Relaxed structures from a DFT study of Te at the Σ5 (310)[001] symmetric tilt grain boundary in fcc Ag

They can include metastable forms and reference structures, such as a clean host or a free molecule. Learned potentials proposed many of the starting structures, and made any amorphous part.

A periodic cell (Ag159Te), relaxed in r2SCAN with the first 24 atoms held:
160
Lattice="8.2101 6.4907 0 -8.2101 6.4907 0 0 0 26.7494" pbc="T T T"
Ag -1.026 2.141 0
Ag -3.079 4.255 0
Ag 1.026 4.256 0
Ag 5.131 4.255 0
Ag -5.131 8.632 0
Ag -1.026 8.632 0
Ag 3.079 8.632 0
Ag 1.026 10.746 0
Ag -7.184 6.846 1.324
Ag -3.079 6.845 1.324
Ag 1.026 6.845 1.324
Ag 5.131 6.845 1.324
Ag -5.131 4.858 1.803
Ag -1.026 4.858 1.803
Ag 3.079 4.858 1.803
Ag -1.026 11.349 1.803
Ag -5.131 4.858 24.947
Ag -1.026 4.858 24.947
Ag 3.079 4.858 24.947
Ag -1.026 11.349 24.947
Ag -7.184 6.846 25.425
Ag -3.079 6.845 25.425
Ag 1.026 6.845 25.425
Ag 5.131 6.845 25.425
Ag -3.082 2.911 2.42
Ag 1.026 2.912 2.42
Ag -3.08 9.402 2.42
Ag 1.025 9.402 2.417
Ag -1.027 1.004 3.113
Ag -5.131 7.496 3.113
Ag -1.027 7.497 3.114
Ag 3.077 7.497 3.109
Ag -3.08 5.49 3.778
Ag 1.025 5.49 3.778
Ag 5.13 5.493 3.777
Ag 1.026 11.981 3.776
Ag -1.027 3.568 4.404
Ag 3.079 3.571 4.401
Ag -1.025 10.062 4.401
Ag 3.077 10.06 4.401
Ag 1.027 1.622 5.033
Ag -3.081 8.115 5.039
Ag 1.026 8.113 5.033
Ag 5.13 8.113 5.035
Ag -5.13 6.16 5.706
Ag -1.031 6.16 5.708
Ag 3.077 6.164 5.707
Ag 7.187 6.163 5.708
Ag -3.084 4.208 6.354
Ag 1.023 4.213 6.355
Ag 5.13 4.214 6.35
Ag 1.026 10.703 6.354
Ag -1.026 2.265 6.987
Ag -5.132 8.759 6.987
Ag -1.03 8.76 6.986
Ag 3.075 8.758 6.986
Ag -7.181 6.808 7.636
Ag -3.083 6.808 7.638
Ag 1.016 6.81 7.631
Ag 5.13 6.814 7.632
Ag -5.129 4.853 8.308
Ag -1.034 4.854 8.307
Ag 3.073 4.862 8.303
Ag -1.024 11.353 8.301
Ag -3.08 2.908 8.942
Ag 1.015 2.905 8.934
Ag -3.081 9.405 8.942
Ag 1.03 9.398 8.934
Ag -1.021 0.991 9.569
Ag -5.136 7.47 9.568
Ag -1.029 7.474 9.568
Ag 3.07 7.485 9.567
Ag -3.08 5.458 10.239
Ag 1.008 5.479 10.222
Ag 5.128 5.497 10.203
Ag 1.036 11.97 10.226
Ag -1.017 3.568 10.935
Ag 3.034 3.554 10.892
Ag -0.989 10.047 10.896
Ag 3.067 10.06 10.937
Ag -3.082 8.074 11.511
Ag 5.129 8.137 11.539
Ag 1.028 1.631 11.572
Ag 1.02 8.123 11.571
Ag -5.131 6.126 12.046
Ag -1.031 6.121 12.043
Ag 3.011 6.161 12.023
Ag 7.242 6.157 12.024
Ag -1.048 2.235 13.371
Ag 0.968 4.325 13.367
Ag -3.084 4.358 13.387
Te 5.13 4.498 13.374
Ag -5.129 8.687 13.373
Ag -1.034 8.687 13.373
Ag 3.096 8.722 13.372
Ag 1.08 10.816 13.37
Ag -5.142 6.121 14.704
Ag -1.023 6.125 14.702
Ag 3.017 6.155 14.722
Ag 7.252 6.159 14.724
Ag 1.029 1.632 15.174
Ag -3.08 8.065 15.232
Ag 1.019 8.124 15.172
Ag 5.131 8.136 15.208
Ag -1.018 3.567 15.81
Ag 3.066 10.057 15.811
Ag 3.039 3.553 15.851
Ag -0.988 10.041 15.857
Ag -3.08 5.455 16.501
Ag 1.014 5.477 16.522
Ag 5.131 5.498 16.543
Ag 1.039 11.969 16.529
Ag -1.021 0.993 17.181
Ag -5.137 7.474 17.178
Ag -1.026 7.471 17.177
Ag 3.074 7.482 17.18
Ag -3.08 2.908 17.805
Ag 1.019 2.905 17.813
Ag -3.082 9.404 17.804
Ag 1.036 9.397 17.812
Ag -5.126 4.854 18.44
Ag -1.035 4.856 18.439
Ag 3.075 4.858 18.444
Ag -1.025 11.35 18.446
Ag -7.178 6.807 19.116
Ag -3.079 6.809 19.109
Ag 1.019 6.806 19.113
Ag 5.13 6.815 19.115
Ag -1.025 2.267 19.763
Ag -5.132 8.76 19.762
Ag -1.027 8.759 19.761
Ag 3.078 8.755 19.761
Ag -3.078 4.209 20.394
Ag 1.025 4.212 20.395
Ag 5.131 4.211 20.395
Ag 1.028 10.701 20.393
Ag -5.127 6.162 21.041
Ag -1.028 6.161 21.041
Ag 3.078 6.16 21.039
Ag 7.185 6.162 21.04
Ag 1.024 1.623 21.716
Ag -3.077 8.116 21.71
Ag 1.026 8.111 21.712
Ag 5.134 8.112 21.713
Ag -1.027 3.569 22.348
Ag 3.076 3.571 22.348
Ag -1.024 10.061 22.346
Ag 3.081 10.06 22.347
Ag -3.077 5.491 22.972
Ag 1.027 5.491 22.97
Ag 5.133 5.49 22.97
Ag 1.029 11.984 22.97
Ag -1.026 1.004 23.637
Ag -5.13 7.497 23.636
Ag -1.028 7.496 23.637
Ag 3.079 7.495 23.638
Ag -3.077 2.912 24.328
Ag 1.027 2.912 24.33
Ag -3.077 9.402 24.328
Ag 1.028 9.403 24.328

A periodic cell (Ag159Te), relaxed in r2SCAN with the first 24 atoms held:
160
Lattice="8.2101 6.4907 0 -8.2101 6.4907 0 0 0 26.7494" pbc="T T T"
Ag -1.026 2.141 0
Ag -3.079 4.255 0
Ag 1.026 4.256 0
Ag 5.131 4.255 0
Ag -5.131 8.632 0
Ag -1.026 8.632 0
Ag 3.079 8.632 0
Ag 1.026 10.746 0
Ag -7.184 6.846 1.324
Ag -3.079 6.845 1.324
Ag 1.026 6.845 1.324
Ag 5.131 6.845 1.324
Ag -5.131 4.858 1.803
Ag -1.026 4.858 1.803
Ag 3.079 4.858 1.803
Ag -1.026 11.349 1.803
Ag -5.131 4.858 24.947
Ag -1.026 4.858 24.947
Ag 3.079 4.858 24.947
Ag -1.026 11.349 24.947
Ag -7.184 6.846 25.425
Ag -3.079 6.845 25.425
Ag 1.026 6.845 25.425
Ag 5.131 6.845 25.425
Ag -3.081 2.911 2.414
Ag 1.026 2.911 2.419
Ag -3.077 9.399 2.418
Ag 1.024 9.399 2.419
Ag -1.026 1.008 3.104
Ag -5.128 7.494 3.109
Ag -1.026 7.492 3.115
Ag 3.076 7.494 3.111
Ag -3.08 5.485 3.775
Ag 1.024 5.485 3.775
Ag 5.131 5.486 3.773
Ag 1.026 11.978 3.774
Ag -1.026 3.565 4.405
Ag 3.08 3.563 4.397
Ag -1.027 10.055 4.404
Ag 3.079 10.053 4.396
Ag 1.029 1.618 5.027
Ag -3.079 8.105 5.04
Ag 1.022 8.102 5.039
Ag 5.13 8.109 5.026
Ag -1.028 6.149 5.706
Ag -5.132 6.154 5.698
Ag 3.079 6.154 5.698
Ag 7.184 6.162 5.689
Ag 5.127 4.201 6.347
Ag 1.027 10.691 6.343
Ag -3.09 4.203 6.351
Ag 1.033 4.203 6.352
Ag -1.027 2.269 6.975
Ag -5.134 8.744 6.984
Ag -1.028 8.737 6.99
Ag 3.078 8.745 6.978
Ag -7.187 6.806 7.62
Ag -3.088 6.79 7.636
Ag 1.032 6.79 7.636
Ag 5.129 6.806 7.62
Ag -5.137 4.845 8.301
Ag 3.081 4.843 8.303
Ag -1.026 4.852 8.303
Ag -1.027 11.331 8.264
Ag -3.087 2.913 8.937
Ag 1.029 2.911 8.936
Ag -3.093 9.37 8.933
Ag 1.038 9.372 8.931
Ag -1.027 1.018 9.529
Ag -1.024 7.433 9.567
Ag -5.145 7.472 9.581
Ag 3.087 7.471 9.58
Ag -3.102 5.476 10.243
Ag 1.044 5.473 10.247
Ag 5.102 5.466 10.175
Ag 1.052 11.961 10.179
Ag -1.02 9.94 10.841
Ag -1.028 3.604 10.909
Ag 3.086 3.56 10.943
Ag 3.069 10.055 10.95
Ag 5.136 8.17 11.544
Ag 1.017 1.682 11.552
Ag -3.098 8.102 11.576
Ag 1.042 8.094 11.578
Ag -1.035 6.133 12.048
Te 7.179 5.985 12.109
Ag -5.154 6.122 12.059
Ag 3.102 6.114 12.055
Ag 1.059 4.37 13.326
Ag -1.034 2.393 13.409
Ag -3.128 4.377 13.354
Ag -5.163 8.697 13.38
Ag -1.028 8.698 13.366
Ag 3.114 8.682 13.379
Ag 1.141 10.71 13.643
Ag 5.024 4.234 13.663
Ag -5.123 6.149 14.72
Ag -1.028 6.097 14.702
Ag 3.068 6.14 14.719
Ag 7.181 6.19 14.792
Ag 1.017 1.66 15.215
Ag -3.075 8.11 15.186
Ag 1.022 8.108 15.181
Ag 5.138 8.143 15.219
Ag 3.071 3.572 15.826
Ag -1.029 10.059 15.821
Ag 3.084 10.065 15.816
Ag -1.029 3.576 15.883
Ag -3.078 5.489 16.52
Ag 1.022 5.488 16.52
Ag 5.12 5.485 16.53
Ag 1.036 11.977 16.527
Ag -1.029 1.004 17.215
Ag -5.131 7.487 17.184
Ag -1.027 7.473 17.169
Ag 3.071 7.487 17.181
Ag -3.093 2.925 17.819
Ag 1.038 2.924 17.821
Ag -3.077 9.402 17.803
Ag 1.024 9.403 17.802
Ag -5.133 4.861 18.447
Ag 3.076 4.863 18.45
Ag -1.028 11.351 18.442
Ag -1.028 4.865 18.461
Ag -7.179 6.814 19.121
Ag -3.079 6.814 19.114
Ag 1.026 6.815 19.116
Ag 5.124 6.814 19.12
Ag -1.027 2.275 19.768
Ag -5.13 8.764 19.766
Ag -1.026 8.762 19.753
Ag 3.074 8.762 19.764
Ag -3.079 4.216 20.404
Ag 1.028 4.217 20.405
Ag 5.132 4.215 20.391
Ag 1.025 10.705 20.39
Ag -5.13 6.165 21.047
Ag -1.027 6.169 21.046
Ag 3.076 6.166 21.048
Ag 7.184 6.165 21.039
Ag 1.028 1.627 21.717
Ag -3.076 8.118 21.712
Ag 1.025 8.118 21.714
Ag 5.129 8.117 21.715
Ag -1.027 10.062 22.347
Ag 3.074 10.063 22.35
Ag -1.026 3.573 22.352
Ag 3.081 3.572 22.35
Ag -3.077 5.494 22.975
Ag 1.028 5.495 22.975
Ag 5.133 5.494 22.968
Ag 1.025 11.983 22.969
Ag -1.026 1.005 23.636
Ag -5.131 7.499 23.638
Ag -1.027 7.497 23.639
Ag 3.078 7.498 23.639
Ag -3.077 2.912 24.329
Ag 1.028 2.912 24.33
Ag -3.076 9.403 24.329
Ag 1.025 9.403 24.33

A periodic cell (Ag159Te), relaxed in r2SCAN with the first 24 atoms held:
160
Lattice="8.2101 6.4907 0 -8.2101 6.4907 0 0 0 26.7494" pbc="T T T"
Ag -1.026 2.141 0
Ag -3.079 4.255 0
Ag 1.026 4.256 0
Ag 5.131 4.255 0
Ag -5.131 8.632 0
Ag -1.026 8.632 0
Ag 3.079 8.632 0
Ag 1.026 10.746 0
Ag -7.184 6.846 1.324
Ag -3.079 6.845 1.324
Ag 1.026 6.845 1.324
Ag 5.131 6.845 1.324
Ag -5.131 4.858 1.803
Ag -1.026 4.858 1.803
Ag 3.079 4.858 1.803
Ag -1.026 11.349 1.803
Ag -5.131 4.858 24.947
Ag -1.026 4.858 24.947
Ag 3.079 4.858 24.947
Ag -1.026 11.349 24.947
Ag -7.184 6.846 25.425
Ag -3.079 6.845 25.425
Ag 1.026 6.845 25.425
Ag 5.131 6.845 25.425
Ag -3.08 2.908 2.416
Ag 1.024 2.91 2.417
Ag -3.079 9.402 2.419
Ag 1.025 9.402 2.419
Ag -1.026 1.002 3.112
Ag -5.131 7.494 3.115
Ag -1.026 7.495 3.112
Ag 3.078 7.495 3.111
Ag -3.078 5.487 3.776
Ag 1.024 5.487 3.777
Ag 5.13 5.49 3.772
Ag 1.026 11.981 3.775
Ag -1.028 3.564 4.401
Ag 3.075 3.567 4.398
Ag -1.025 10.059 4.395
Ag 3.084 10.057 4.394
Ag 1.022 1.617 5.035
Ag -3.079 8.111 5.032
Ag 1.027 8.113 5.033
Ag 5.132 8.108 5.034
Ag -5.131 6.155 5.704
Ag -1.028 6.158 5.706
Ag 3.078 6.156 5.7
Ag 7.185 6.157 5.709
Ag 5.126 4.209 6.34
Ag 1.03 10.699 6.341
Ag -3.081 4.202 6.354
Ag 1.02 4.2 6.355
Ag -1.029 2.252 6.99
Ag -5.137 8.752 6.979
Ag -1.027 8.759 6.978
Ag 3.083 8.753 6.979
Ag -7.178 6.8 7.639
Ag -3.084 6.801 7.627
Ag 1.026 6.803 7.622
Ag 5.122 6.801 7.637
Ag -5.13 4.848 8.303
Ag -1.03 4.836 8.294
Ag 3.074 4.85 8.297
Ag -1.027 11.357 8.287
Ag -3.083 2.894 8.946
Ag 1.026 2.893 8.944
Ag -3.089 9.4 8.916
Ag 1.032 9.402 8.917
Ag -1.029 7.45 9.541
Ag -1.026 0.98 9.574
Ag -5.135 7.469 9.562
Ag 3.08 7.472 9.56
Ag -3.075 5.456 10.221
Ag 1.019 5.456 10.21
Ag 5.119 5.479 10.246
Ag 1.033 11.97 10.246
Ag -1.03 10.086 10.823
Ag -1.025 3.535 10.917
Ag 3.077 3.571 10.928
Ag 3.075 10.063 10.932
Ag -3.113 8.083 11.476
Ag 1.057 8.086 11.474
Ag 1.039 1.623 11.569
Ag 5.113 8.112 11.572
Ag -1.022 6.05 12.031
Ag -5.106 6.138 12.041
Ag 3.043 6.135 12.039
Ag 7.182 6.152 12.042
Ag -1.028 2.246 13.37
Ag -3.094 4.325 13.366
Ag 1.036 4.322 13.389
Ag 5.021 4.534 13.379
Ag -5.105 8.737 13.367
Ag 3.049 8.739 13.372
Te -1.023 8.787 13.371
Ag 1.133 11.036 13.401
Ag -5.086 6.146 14.708
Ag -1.032 6.053 14.712
Ag 3.046 6.151 14.706
Ag 7.18 6.166 14.709
Ag 1.043 1.626 15.172
Ag 5.115 8.125 15.177
Ag -3.109 8.1 15.269
Ag 1.058 8.096 15.276
Ag -1.027 3.538 15.825
Ag 3.078 3.578 15.808
Ag 3.081 10.069 15.816
Ag -1.028 10.099 15.915
Ag -3.071 5.464 16.535
Ag 1.02 5.462 16.523
Ag 5.12 5.489 16.502
Ag 1.039 11.976 16.496
Ag -1.026 0.987 17.177
Ag -5.133 7.477 17.186
Ag -1.03 7.46 17.206
Ag 3.08 7.478 17.187
Ag -3.08 2.9 17.804
Ag 1.03 2.901 17.799
Ag -3.085 9.41 17.826
Ag 1.032 9.41 17.829
Ag -5.129 4.854 18.448
Ag 3.075 4.853 18.442
Ag -1.025 4.844 18.45
Ag -1.028 11.365 18.458
Ag -7.176 6.804 19.107
Ag -3.082 6.809 19.123
Ag 1.027 6.808 19.122
Ag 5.124 6.805 19.11
Ag -1.026 2.261 19.759
Ag -5.137 8.758 19.77
Ag -1.028 8.763 19.769
Ag 3.081 8.757 19.769
Ag -3.076 4.21 20.392
Ag 1.026 4.209 20.394
Ag 5.128 4.212 20.404
Ag 1.029 10.702 20.406
Ag -5.132 6.161 21.047
Ag -1.025 6.165 21.043
Ag 3.077 6.158 21.043
Ag 7.185 6.163 21.038
Ag 1.025 1.622 21.714
Ag -3.08 8.115 21.716
Ag 1.028 8.112 21.716
Ag 5.136 8.113 21.713
Ag -1.026 3.569 22.347
Ag 3.074 3.569 22.353
Ag -1.027 10.061 22.351
Ag 3.083 10.062 22.353
Ag -3.076 5.491 22.971
Ag 1.026 5.49 22.972
Ag 5.132 5.492 22.973
Ag 1.027 11.984 22.973
Ag -1.026 1.005 23.638
Ag -5.132 7.496 23.638
Ag -1.027 7.497 23.639
Ag 3.079 7.498 23.637
Ag -3.075 2.911 24.331
Ag 1.026 2.912 24.332
Ag -3.081 9.403 24.329
Ag 1.027 9.403 24.328

A periodic cell (Ag159Te), relaxed in r2SCAN with the first 24 atoms held:
160
Lattice="8.2101 6.4907 0 -8.2101 6.4907 0 0 0 26.7494" pbc="T T T"
Ag -1.026 2.141 0
Ag -3.079 4.255 0
Ag 1.026 4.256 0
Ag 5.131 4.255 0
Ag -5.131 8.632 0
Ag -1.026 8.632 0
Ag 3.079 8.632 0
Ag 1.026 10.746 0
Ag -7.184 6.846 1.324
Ag -3.079 6.845 1.324
Ag 1.026 6.845 1.324
Ag 5.131 6.845 1.324
Ag -5.131 4.858 1.803
Ag -1.026 4.858 1.803
Ag 3.079 4.858 1.803
Ag -1.026 11.349 1.803
Ag -5.131 4.858 24.947
Ag -1.026 4.858 24.947
Ag 3.079 4.858 24.947
Ag -1.026 11.349 24.947
Ag -7.184 6.846 25.425
Ag -3.079 6.845 25.425
Ag 1.026 6.845 25.425
Ag 5.131 6.845 25.425
Ag -3.08 2.904 2.416
Ag 1.025 2.904 2.417
Ag -3.078 9.396 2.414
Ag 1.029 9.395 2.414
Ag -1.027 0.99 3.115
Ag -5.132 7.484 3.112
Ag -1.024 7.485 3.111
Ag 3.079 7.482 3.112
Ag -3.081 5.474 3.775
Ag 1.025 5.471 3.771
Ag 5.131 5.47 3.777
Ag 1.025 11.961 3.771
Ag -1.03 3.544 4.399
Ag 3.076 3.546 4.398
Ag -1.023 10.036 4.398
Ag 3.078 10.035 4.396
Ag 1.023 1.597 5.031
Ag -3.079 8.086 5.027
Ag 1.026 8.087 5.031
Ag 5.128 8.084 5.031
Ag -5.134 6.127 5.699
Ag -1.029 6.129 5.695
Ag 3.077 6.128 5.697
Ag 7.183 6.125 5.698
Ag -3.083 4.171 6.344
Ag 1.017 4.171 6.343
Ag 5.129 4.17 6.347
Ag 1.028 10.66 6.347
Ag -1.033 2.223 6.986
Ag -5.132 8.713 6.982
Ag -1.03 8.714 6.981
Ag 3.083 8.713 6.986
Ag -7.199 6.757 7.615
Ag -3.082 6.757 7.627
Ag 1.034 6.76 7.613
Ag 5.13 6.766 7.624
Ag -5.129 4.804 8.296
Ag -1.036 4.808 8.292
Ag 3.082 4.809 8.287
Ag -1.033 11.296 8.288
Ag 1.013 2.849 8.924
Ag -3.079 2.852 8.941
Ag -3.086 9.349 8.919
Ag 1.031 9.34 8.925
Ag -5.189 7.393 9.543
Ag -0.977 7.397 9.545
Ag -1.038 0.92 9.577
Ag 3.086 7.414 9.577
Ag -3.082 5.396 10.242
Ag 1.036 5.432 10.211
Ag 5.127 5.441 10.224
Ag 1.013 11.919 10.215
Ag -1.023 3.493 10.886
Ag 3 3.55 10.883
Ag -0.956 10.038 10.877
Ag 3.074 9.986 10.889
Ag 0.998 1.544 11.557
Ag 1.048 8.042 11.562
Ag 5.128 8.07 11.583
Te -3.08 8.091 11.688
Ag -5.214 5.988 12.072
Ag -0.95 5.986 12.068
Ag 3.097 6.067 12.069
Ag 7.157 6.063 12.069
Ag -1.015 2.256 13.358
Ag 3.062 8.75 13.36
Ag -5.226 8.809 13.407
Ag -0.934 8.828 13.407
Ag -3.08 4.333 13.54
Ag 1.012 4.392 13.503
Ag 1.038 10.889 13.513
Ag 5.127 4.484 13.664
Ag -5.141 6.217 14.722
Ag -1.011 6.22 14.718
Ag 3.053 6.215 14.724
Ag 7.21 6.209 14.725
Ag 1.012 1.689 15.221
Ag -3.078 8.195 15.214
Ag 1.038 8.184 15.22
Ag 5.131 8.166 15.179
Ag -1.035 3.633 15.794
Ag 3.071 3.642 15.832
Ag -1.02 10.133 15.84
Ag 3.088 10.124 15.795
Ag -3.077 5.543 16.5
Ag 1.021 5.538 16.531
Ag 5.129 5.543 16.518
Ag 1.035 12.027 16.532
Ag -1.033 1.05 17.184
Ag -5.13 7.543 17.184
Ag -1.031 7.543 17.183
Ag 3.082 7.542 17.184
Ag -3.077 2.966 17.791
Ag 1.016 2.969 17.809
Ag -3.081 9.464 17.809
Ag 1.037 9.46 17.809
Ag -5.122 4.906 18.436
Ag -1.034 4.906 18.437
Ag 3.077 4.908 18.449
Ag -1.026 11.4 18.451
Ag -7.181 6.857 19.111
Ag -3.079 6.855 19.11
Ag 1.022 6.856 19.109
Ag 5.132 6.855 19.11
Ag -1.03 2.309 19.762
Ag -5.133 8.802 19.759
Ag -1.026 8.802 19.757
Ag 3.083 8.801 19.761
Ag -3.077 4.247 20.391
Ag 1.022 4.248 20.393
Ag 5.132 4.248 20.397
Ag 1.029 10.743 20.394
Ag -5.131 6.196 21.041
Ag -1.027 6.195 21.04
Ag 3.078 6.196 21.041
Ag 7.186 6.196 21.043
Ag 1.026 1.652 21.711
Ag -3.079 8.141 21.711
Ag 1.026 8.143 21.71
Ag 5.133 8.14 21.713
Ag -1.028 3.592 22.349
Ag 3.076 3.591 22.349
Ag -1.025 10.081 22.348
Ag 3.08 10.083 22.347
Ag -3.078 5.51 22.968
Ag 1.026 5.509 22.969
Ag 5.133 5.509 22.968
Ag 1.027 12 22.971
Ag -1.026 1.02 23.639
Ag -5.132 7.511 23.641
Ag -1.026 7.509 23.638
Ag 3.078 7.51 23.637
Ag -3.078 2.919 24.328
Ag 1.025 2.918 24.329
Ag -3.078 9.409 24.328
Ag 1.027 9.409 24.328

A periodic cell (Ag159Te), relaxed in r2SCAN with the first 24 atoms held:
160
Lattice="8.2101 6.4907 0 -8.2101 6.4907 0 0 0 26.7494" pbc="T T T"
Ag -1.026 2.141 0
Ag -3.079 4.255 0
Ag 1.026 4.256 0
Ag 5.131 4.255 0
Ag -5.131 8.632 0
Ag -1.026 8.632 0
Ag 3.079 8.632 0
Ag 1.026 10.746 0
Ag -7.184 6.846 1.324
Ag -3.079 6.845 1.324
Ag 1.026 6.845 1.324
Ag 5.131 6.845 1.324
Ag -5.131 4.858 1.803
Ag -1.026 4.858 1.803
Ag 3.079 4.858 1.803
Ag -1.026 11.349 1.803
Ag -5.131 4.858 24.947
Ag -1.026 4.858 24.947
Ag 3.079 4.858 24.947
Ag -1.026 11.349 24.947
Ag -7.184 6.846 25.425
Ag -3.079 6.845 25.425
Ag 1.026 6.845 25.425
Ag 5.131 6.845 25.425
Ag -3.086 2.907 2.415
Ag 1.028 2.908 2.417
Ag -3.077 9.398 2.418
Ag 1.024 9.399 2.419
Ag -1.026 1.002 3.109
Ag -5.129 7.489 3.109
Ag -1.027 7.486 3.118
Ag 3.075 7.487 3.108
Ag -3.081 5.477 3.776
Ag 1.021 5.476 3.777
Ag 5.127 5.483 3.775
Ag 1.03 11.973 3.775
Ag -1.031 3.555 4.394
Ag 3.082 3.557 4.399
Ag -1.026 10.049 4.396
Ag 3.073 10.046 4.397
Ag 1.036 1.615 5.028
Ag -3.077 8.092 5.034
Ag 1.019 8.093 5.032
Ag 5.117 8.105 5.028
Ag -5.128 6.142 5.703
Ag -1.031 6.131 5.708
Ag 3.067 6.145 5.697
Ag 7.183 6.16 5.678
Ag 5.127 4.189 6.345
Ag 1.021 10.679 6.345
Ag -3.092 4.19 6.353
Ag 1.03 4.19 6.352
Ag -1.028 2.257 6.97
Ag -5.118 8.729 6.989
Ag -1.03 8.718 6.987
Ag 3.058 8.732 6.986
Ag -7.18 6.803 7.608
Ag -3.082 6.769 7.647
Ag 1.017 6.773 7.645
Ag 5.12 6.806 7.607
Ag -1.03 11.358 8.221
Ag -5.149 4.83 8.3
Ag -1.028 4.807 8.308
Ag 3.084 4.831 8.295
Ag -3.108 2.887 8.934
Ag 1.048 2.883 8.934
Ag -3.088 9.357 8.934
Ag 1.023 9.359 8.94
Ag -1.031 1.004 9.54
Ag -5.123 7.446 9.592
Ag -1.029 7.365 9.576
Ag 3.064 7.451 9.59
Ag 5.11 5.54 10.17
Ag 1.036 12.03 10.175
Ag -3.109 5.421 10.265
Ag 1.048 5.417 10.26
Ag -1.03 3.523 10.893
Ag 3.106 3.538 10.92
Ag 3.042 10.035 10.929
Te -1.031 10.104 11.071
Ag 1.04 1.651 11.573
Ag -3.12 7.96 11.608
Ag 1.061 7.954 11.608
Ag 5.105 8.148 11.571
Ag -1.029 6.013 12.076
Ag -5.212 6.075 12.082
Ag 3.148 6.066 12.079
Ag 7.169 6.266 12.071
Ag -1.031 2.299 13.377
Ag -3.118 4.351 13.433
Ag 1.056 4.355 13.44
Ag -1.029 8.626 13.439
Ag -5.114 8.739 13.379
Ag 3.06 8.735 13.381
Ag 5.085 4.368 13.706
Ag 1.083 10.865 13.724
Ag -1.029 6.125 14.729
Ag -5.093 6.185 14.733
Ag 3.052 6.18 14.731
Ag 7.185 6.195 14.733
Ag 1.027 1.656 15.185
Ag -3.084 8.141 15.228
Ag 1.031 8.136 15.223
Ag 5.132 8.148 15.188
Ag -1.026 3.582 15.834
Ag 3.063 3.595 15.823
Ag -1.028 10.094 15.825
Ag 3.094 10.087 15.822
Ag -3.072 5.499 16.536
Ag 1.022 5.499 16.534
Ag 5.127 5.511 16.52
Ag 1.033 12.003 16.524
Ag -1.025 1.016 17.198
Ag -5.133 7.508 17.195
Ag -1.027 7.503 17.187
Ag 3.081 7.507 17.193
Ag -3.077 2.927 17.806
Ag 1.029 2.928 17.807
Ag -3.079 9.429 17.814
Ag 1.029 9.428 17.812
Ag -5.129 4.875 18.447
Ag -1.025 4.877 18.45
Ag 3.077 4.875 18.447
Ag -1.026 11.368 18.449
Ag -7.182 6.823 19.117
Ag -3.078 6.832 19.118
Ag 1.028 6.832 19.117
Ag 5.132 6.821 19.115
Ag -1.025 2.286 19.767
Ag -5.134 8.777 19.769
Ag -1.024 8.778 19.761
Ag 3.082 8.775 19.767
Ag -3.075 4.228 20.395
Ag 1.026 4.227 20.396
Ag 5.13 4.224 20.4
Ag 1.029 10.716 20.4
Ag -5.129 6.176 21.045
Ag -1.025 6.178 21.046
Ag 3.078 6.173 21.044
Ag 7.185 6.176 21.047
Ag 1.028 1.633 21.714
Ag -3.077 8.126 21.715
Ag 1.026 8.126 21.717
Ag 5.134 8.126 21.714
Ag 3.081 10.07 22.35
Ag -1.026 3.579 22.351
Ag 3.076 3.579 22.352
Ag -1.027 10.068 22.35
Ag -3.077 5.499 22.971
Ag 1.026 5.498 22.972
Ag 5.132 5.498 22.971
Ag 1.029 11.989 22.971
Ag -1.026 1.012 23.641
Ag -5.131 7.503 23.64
Ag -1.027 7.503 23.641
Ag 3.079 7.501 23.637
Ag -3.078 2.914 24.329
Ag 1.028 2.914 24.33
Ag -3.079 9.406 24.331
Ag 1.029 9.405 24.33
